Relaxed structures: RhAuSn2

Films of RhAuSn2 were cut with (10-10) or (11-20) faces. Each has the bulk's composition, and bare surfaces. The in-plane lattice was held at the bulk's, and all atoms relaxed.

The (10-10) surface of RhAuSn2 (P-3m1), 10.8 Å film, relaxed in r2SCAN:
12
Lattice="4.1573 0 0 0 5.5174 0 0 0 22.5634" pbc="T T F"
Sn 0 1.315 6.634
Rh 2.079 0.11 7.749
Au 2.079 2.878 7.725
Sn 0 4.322 8.862
Sn 2.079 1.22 10.098
Rh 0 0 11.282
Au 0 2.759 11.282
Sn 2.079 4.297 12.465
Sn 0 1.195 13.702
Au 2.079 2.64 14.838
Rh 2.079 5.407 14.815
Sn 0 4.202 15.929

The (10-10) surface of RhAuSn2 (P-3m1), 10.8 Å film, relaxed in PBEsol:
12
Lattice="4.1374 0 0 0 5.4746 0 0 0 22.5634" pbc="T T F"
Sn 0 1.295 6.664
Au 2.069 2.844 7.724
Rh 2.069 0.089 7.757
Sn 0 4.272 8.881
Sn 2.069 1.22 10.096
Rh 0 0 11.282
Au 0 2.737 11.282
Sn 2.069 4.255 12.467
Sn 0 1.203 13.682
Au 2.069 2.631 14.84
Rh 2.069 5.386 14.806
Sn 0 4.179 15.9

The (11-20) surface of RhAuSn2 (P-3m1), 10.4 Å film, relaxed in r2SCAN:
20
Lattice="5.5174 0 0 0 7.2006 0 0 0 21.2822" pbc="T T F"
Sn 4.243 1.273 6.471
Sn 1.274 5.928 6.471
Rh 0 3.6 6.638
Au 2.759 3.6 6.573
Rh 0 0 8.456
Au 2.759 0 8.582
Sn 1.21 2.39 8.575
Sn 4.308 4.811 8.575
Sn 4.35 1.162 10.641
Rh 0 3.6 10.641
Au 2.759 3.6 10.641
Sn 1.167 6.038 10.641
Au 2.759 0 12.7
Sn 1.21 2.39 12.708
Sn 4.308 4.811 12.708
Rh 0 0 12.826
Rh 0 3.6 14.644
Au 2.759 3.6 14.709
Sn 4.243 1.273 14.811
Sn 1.274 5.928 14.811

The (11-20) surface of RhAuSn2 (P-3m1), 10.4 Å film, relaxed in PBEsol:
20
Lattice="5.4746 0 0 0 7.1662 0 0 0 21.2822" pbc="T T F"
Sn 4.208 1.265 6.496
Sn 1.267 5.901 6.496
Rh 0 3.583 6.648
Au 2.737 3.583 6.574
Rh 0 0 8.475
Au 2.737 0 8.594
Sn 1.215 2.381 8.583
Sn 4.26 4.785 8.583
Sn 4.306 1.16 10.641
Rh 0 3.583 10.641
Au 2.737 3.583 10.641
Sn 1.168 6.006 10.641
Au 2.737 0 12.688
Sn 1.215 2.381 12.699
Sn 4.26 4.785 12.699
Rh 0 0 12.807
Rh 0 3.583 14.634
Au 2.737 3.583 14.708
Sn 4.208 1.265 14.786
Sn 1.267 5.901 14.786
